Relaxed structures from a DFT study of CH3C(C)CHC(CH3)CH2O adsorbed on Ru(0001)

They can include metastable forms and reference structures, such as a clean host or a free molecule. Learned potentials proposed many of the starting structures, and made any amorphous part.

A slab (C7H9ORu64), relaxed in rev-vdW-DF2 with the first 32 atoms held:
81
Lattice="10.8425 0 0 -5.4212 9.3898 0 0 0 22.5" pbc="T T F"
Ru 0 1.565 6
Ru 2.711 1.565 6
Ru 5.421 1.565 6
Ru 8.132 1.565 6
Ru -1.355 3.912 6
Ru 1.355 3.912 6
Ru 4.066 3.912 6
Ru 6.777 3.912 6
Ru -2.711 6.26 6
Ru 0 6.26 6
Ru 2.711 6.26 6
Ru 5.421 6.26 6
Ru -4.066 8.607 6
Ru -1.355 8.607 6
Ru 1.355 8.607 6
Ru 4.066 8.607 6
Ru 1.355 0.783 8.138
Ru 4.066 0.783 8.138
Ru 6.777 0.783 8.138
Ru 9.487 0.783 8.138
Ru 0 3.13 8.138
Ru 2.711 3.13 8.138
Ru 5.421 3.13 8.138
Ru 8.132 3.13 8.138
Ru -1.355 5.477 8.138
Ru 1.355 5.477 8.138
Ru 4.066 5.477 8.138
Ru 6.777 5.477 8.138
Ru -2.711 7.825 8.138
Ru 0 7.825 8.138
Ru 2.711 7.825 8.138
Ru 5.421 7.825 8.138
Ru -1.363 3.908 10.242
Ru 0.001 1.558 10.268
Ru 2.719 1.559 10.267
Ru 5.43 1.563 10.265
Ru 8.132 1.574 10.274
Ru 1.37 3.908 10.259
Ru 4.071 3.91 10.268
Ru 6.793 3.909 10.272
Ru -2.715 6.245 10.271
Ru 0.008 6.246 10.262
Ru 2.706 6.257 10.275
Ru 5.416 6.261 10.274
Ru -4.06 8.603 10.288
Ru -1.342 8.61 10.26
Ru 1.362 8.611 10.271
Ru 4.072 8.595 10.277
Ru 9.484 0.736 12.325
Ru 1.351 0.774 12.323
Ru 4.069 0.815 12.324
Ru 6.786 0.808 12.336
Ru 0.052 3.095 12.348
Ru 2.755 3.109 12.328
Ru 5.434 3.135 12.338
Ru 4.086 5.467 12.324
Ru 6.716 5.489 12.332
Ru -2.732 7.843 12.32
Ru -0.024 7.804 12.333
Ru 2.719 7.847 12.327
Ru 5.414 7.832 12.332
Ru 8.079 3.099 12.425
Ru 1.4 5.487 12.441
Ru -1.352 5.574 12.426
C -1.381 3.932 13.604
O -0.935 6.909 14.002
C -0.321 3.474 14.459
C 0.94 4.221 14.494
C 1.127 5.647 14.619
H 1.794 3.608 14.828
H 3.26 5.44 15.047
H 9.523 1.675 15.12
C -0.08 6.473 15.066
H 2.659 7.116 15.122
C 2.401 6.066 15.34
C -0.491 2.331 15.429
H 0.43 1.729 15.496
H 0.271 7.382 15.583
H -0.709 5.889 15.765
H -0.717 2.719 16.438
H 2.273 5.972 16.436

A slab (C7H9ORu64), relaxed in rev-vdW-DF2 with the first 32 atoms held:
81
Lattice="10.8425 0 0 -5.4212 9.3898 0 0 0 22.5" pbc="T T F"
Ru 0 1.565 6
Ru 2.711 1.565 6
Ru 5.421 1.565 6
Ru 8.132 1.565 6
Ru -1.355 3.912 6
Ru 1.355 3.912 6
Ru 4.066 3.912 6
Ru 6.777 3.912 6
Ru -2.711 6.26 6
Ru 0 6.26 6
Ru 2.711 6.26 6
Ru 5.421 6.26 6
Ru -4.066 8.607 6
Ru -1.355 8.607 6
Ru 1.355 8.607 6
Ru 4.066 8.607 6
Ru 1.355 0.783 8.138
Ru 4.066 0.783 8.138
Ru 6.777 0.783 8.138
Ru 9.487 0.783 8.138
Ru 0 3.13 8.138
Ru 2.711 3.13 8.138
Ru 5.421 3.13 8.138
Ru 8.132 3.13 8.138
Ru -1.355 5.477 8.138
Ru 1.355 5.477 8.138
Ru 4.066 5.477 8.138
Ru 6.777 5.477 8.138
Ru -2.711 7.825 8.138
Ru 0 7.825 8.138
Ru 2.711 7.825 8.138
Ru 5.421 7.825 8.138
Ru 0.007 1.575 10.245
Ru -4.059 8.592 10.232
Ru 2.722 1.56 10.264
Ru 5.438 1.56 10.275
Ru 8.14 1.56 10.279
Ru -1.359 3.905 10.274
Ru 1.364 3.91 10.274
Ru 4.066 3.905 10.272
Ru 6.784 3.897 10.264
Ru -2.712 6.261 10.276
Ru 0.002 6.256 10.273
Ru 2.715 6.256 10.27
Ru 5.439 6.25 10.268
Ru -1.363 8.597 10.277
Ru 1.361 8.605 10.271
Ru 4.079 8.595 10.267
Ru 1.362 0.845 12.345
Ru 4.107 0.801 12.328
Ru 6.751 0.758 12.33
Ru 2.736 3.138 12.33
Ru 5.403 3.126 12.32
Ru 0.017 3.184 12.332
Ru 6.773 5.436 12.325
Ru -1.351 5.51 12.33
Ru 1.357 5.474 12.326
Ru 4.077 5.479 12.328
Ru -0.034 7.824 12.338
Ru 2.718 7.797 12.327
Ru 9.48 0.751 12.383
Ru 8.144 3.107 12.39
Ru -2.665 7.801 12.44
Ru 5.358 7.759 12.385
C -4.121 8.575 13.613
O 8.495 2.975 14.338
C -0.096 1.116 14.439
C 1.157 0.348 14.454
C 9.38 0.663 14.549
H 0.052 2.178 14.714
H 7.34 1.303 14.793
H 2.701 8.301 14.882
C 8.362 1.737 14.972
H 4.453 7.979 15.033
H 3.194 0.345 15.174
C 3.668 8.726 15.219
C 2.211 0.751 15.456
H 2.287 1.848 15.529
H 8.448 1.906 16.07
H 3.585 8.87 16.315
H 1.95 0.361 16.456

A slab (C7H9ORu64), relaxed in rev-vdW-DF2 with the first 32 atoms held:
81
Lattice="10.8425 0 0 -5.4212 9.3898 0 0 0 22.5" pbc="T T F"
Ru 0 1.565 6
Ru 2.711 1.565 6
Ru 5.421 1.565 6
Ru 8.132 1.565 6
Ru -1.355 3.912 6
Ru 1.355 3.912 6
Ru 4.066 3.912 6
Ru 6.777 3.912 6
Ru -2.711 6.26 6
Ru 0 6.26 6
Ru 2.711 6.26 6
Ru 5.421 6.26 6
Ru -4.066 8.607 6
Ru -1.355 8.607 6
Ru 1.355 8.607 6
Ru 4.066 8.607 6
Ru 1.355 0.783 8.138
Ru 4.066 0.783 8.138
Ru 6.777 0.783 8.138
Ru 9.487 0.783 8.138
Ru 0 3.13 8.138
Ru 2.711 3.13 8.138
Ru 5.421 3.13 8.138
Ru 8.132 3.13 8.138
Ru -1.355 5.477 8.138
Ru 1.355 5.477 8.138
Ru 4.066 5.477 8.138
Ru 6.777 5.477 8.138
Ru -2.711 7.825 8.138
Ru 0 7.825 8.138
Ru 2.711 7.825 8.138
Ru 5.421 7.825 8.138
Ru 8.129 1.538 10.244
Ru 0.014 6.254 10.24
Ru 5.411 6.254 10.209
Ru 0.005 1.564 10.265
Ru 2.723 1.56 10.264
Ru 5.433 1.555 10.257
Ru -1.345 3.914 10.272
Ru 1.362 3.91 10.285
Ru 4.085 3.902 10.286
Ru 6.781 3.913 10.266
Ru -2.7 6.254 10.28
Ru 2.708 6.251 10.27
Ru -4.064 8.593 10.279
Ru -1.35 8.6 10.275
Ru 1.359 8.604 10.281
Ru 4.081 8.602 10.279
Ru 6.777 0.729 12.328
Ru 1.356 0.794 12.327
Ru 4.056 0.759 12.323
Ru 9.495 0.773 12.316
Ru 0.043 3.106 12.337
Ru 2.693 3.119 12.33
Ru 1.351 5.469 12.327
Ru 4.094 5.477 12.331
Ru -0.008 7.797 12.331
Ru 2.695 7.836 12.324
Ru 5.43 7.839 12.321
Ru -2.686 7.872 12.335
Ru 5.405 3.095 12.444
Ru 8.165 3.086 12.353
Ru -1.378 5.487 12.433
Ru 6.763 5.499 12.465
C -2.715 4.703 13.718
O 5.322 5.783 13.99
C 6.686 2.806 14.495
C 7.974 3.517 14.498
C 5.365 3.371 14.627
H 6.776 1.752 14.808
H 4.444 1.429 15.025
H 3.313 2.805 15.102
C 5.26 4.834 15.061
H -0.821 3.442 15.185
C 4.345 2.486 15.327
H 9.094 1.936 15.463
C 9.035 3.036 15.458
H 4.296 4.994 15.573
H 6.079 5.086 15.762
H 4.479 2.535 16.426
H 8.796 3.369 16.484

A slab (C7H9ORu64), relaxed in rev-vdW-DF2 with the first 32 atoms held:
81
Lattice="10.8425 0 0 -5.4212 9.3898 0 0 0 22.5" pbc="T T F"
Ru 0 1.565 6
Ru 2.711 1.565 6
Ru 5.421 1.565 6
Ru 8.132 1.565 6
Ru -1.355 3.912 6
Ru 1.355 3.912 6
Ru 4.066 3.912 6
Ru 6.777 3.912 6
Ru -2.711 6.26 6
Ru 0 6.26 6
Ru 2.711 6.26 6
Ru 5.421 6.26 6
Ru -4.066 8.607 6
Ru -1.355 8.607 6
Ru 1.355 8.607 6
Ru 4.066 8.607 6
Ru 1.355 0.783 8.138
Ru 4.066 0.783 8.138
Ru 6.777 0.783 8.138
Ru 9.487 0.783 8.138
Ru 0 3.13 8.138
Ru 2.711 3.13 8.138
Ru 5.421 3.13 8.138
Ru 8.132 3.13 8.138
Ru -1.355 5.477 8.138
Ru 1.355 5.477 8.138
Ru 4.066 5.477 8.138
Ru 6.777 5.477 8.138
Ru -2.711 7.825 8.138
Ru 0 7.825 8.138
Ru 2.711 7.825 8.138
Ru 5.421 7.825 8.138
Ru -1.346 3.901 10.249
Ru -4.06 8.596 10.243
Ru 0.009 1.562 10.278
Ru 2.712 1.558 10.283
Ru 5.433 1.561 10.275
Ru 8.132 1.555 10.267
Ru 1.364 3.903 10.274
Ru 4.066 3.904 10.272
Ru 6.77 3.897 10.264
Ru -2.713 6.255 10.274
Ru 0.009 6.254 10.27
Ru 2.713 6.256 10.27
Ru 5.438 6.256 10.273
Ru -1.357 8.607 10.264
Ru 1.367 8.605 10.265
Ru 4.083 8.593 10.257
Ru 4.12 0.806 12.332
Ru 6.76 0.753 12.325
Ru 5.409 3.123 12.324
Ru 8.173 3.135 12.335
Ru 2.735 3.153 12.333
Ru 6.765 5.436 12.325
Ru -1.351 5.512 12.315
Ru 1.373 5.492 12.327
Ru 4.077 5.48 12.332
Ru -0.013 7.839 12.328
Ru 2.722 7.804 12.327
Ru 9.485 0.768 12.37
Ru -0.055 3.16 12.372
Ru -2.63 7.766 12.39
Ru 5.35 7.759 12.399
Ru 1.375 0.85 12.453
C -4.053 8.471 13.595
O -1.485 3.325 14.034
C 1.487 0.151 14.545
C 9.833 0.959 14.519
C 0.464 1.151 14.557
H 0.793 2.099 15.011
C 9.17 2.256 14.974
H -1.856 9.165 15.032
H 8.088 2.106 15.128
H 4.433 8.24 15.109
H 2.834 9.013 15.217
C 2.689 0.301 15.441
C 3.914 9.175 15.363
H 2.941 1.363 15.589
H -1.232 2.593 15.938
H -2.96 9.256 16.43
H 4.088 9.376 16.439

A slab (C7H9ORu64), relaxed in rev-vdW-DF2 with the first 32 atoms held:
81
Lattice="10.8425 0 0 -5.4212 9.3898 0 0 0 22.5" pbc="T T F"
Ru 0 1.565 6
Ru 2.711 1.565 6
Ru 5.421 1.565 6
Ru 8.132 1.565 6
Ru -1.355 3.912 6
Ru 1.355 3.912 6
Ru 4.066 3.912 6
Ru 6.777 3.912 6
Ru -2.711 6.26 6
Ru 0 6.26 6
Ru 2.711 6.26 6
Ru 5.421 6.26 6
Ru -4.066 8.607 6
Ru -1.355 8.607 6
Ru 1.355 8.607 6
Ru 4.066 8.607 6
Ru 1.355 0.783 8.138
Ru 4.066 0.783 8.138
Ru 6.777 0.783 8.138
Ru 9.487 0.783 8.138
Ru 0 3.13 8.138
Ru 2.711 3.13 8.138
Ru 5.421 3.13 8.138
Ru 8.132 3.13 8.138
Ru -1.355 5.477 8.138
Ru 1.355 5.477 8.138
Ru 4.066 5.477 8.138
Ru 6.777 5.477 8.138
Ru -2.711 7.825 8.138
Ru 0 7.825 8.138
Ru 2.711 7.825 8.138
Ru 5.421 7.825 8.138
Ru 4.059 3.909 10.24
Ru 5.427 1.544 10.261
Ru 0.007 1.561 10.271
Ru 2.719 1.573 10.279
Ru 8.131 1.565 10.267
Ru -1.349 3.906 10.26
Ru 1.377 3.903 10.277
Ru 6.795 3.904 10.255
Ru -2.697 6.262 10.268
Ru -0.006 6.263 10.278
Ru 2.721 6.253 10.274
Ru 5.421 6.26 10.286
Ru -4.058 8.602 10.27
Ru -1.352 8.593 10.27
Ru 1.361 8.601 10.264
Ru 4.073 8.602 10.27
Ru 4.047 0.726 12.318
Ru 1.372 0.802 12.34
Ru 9.528 0.778 12.318
Ru 0.028 3.125 12.329
Ru 5.44 3.09 12.348
Ru -1.338 5.485 12.327
Ru 1.319 5.492 12.326
Ru 6.792 5.497 12.337
Ru -2.718 7.821 12.332
Ru -0.008 7.809 12.328
Ru 2.718 7.787 12.328
Ru 5.415 7.826 12.341
Ru 6.801 0.776 12.377
Ru 2.647 3.104 12.428
Ru 8.141 3.143 12.386
Ru 4.067 5.58 12.402
C 4.065 3.979 13.605
O 6.914 0.792 14.334
C 6.416 3.829 14.267
H 6.499 4.964 14.291
C 7.7 3.16 14.544
C 5.039 3.377 14.482
H 8.768 1.374 15.045
C 7.707 1.712 15.043
H -2.101 5.033 14.972
H -1.142 3.568 15.303
C -2.155 3.995 15.346
H 5.151 1.402 15.38
H 3.551 2.199 15.469
C 4.636 2.364 15.52
H 7.37 1.687 16.105
H 8.381 4.045 16.41
H 4.887 2.745 16.525
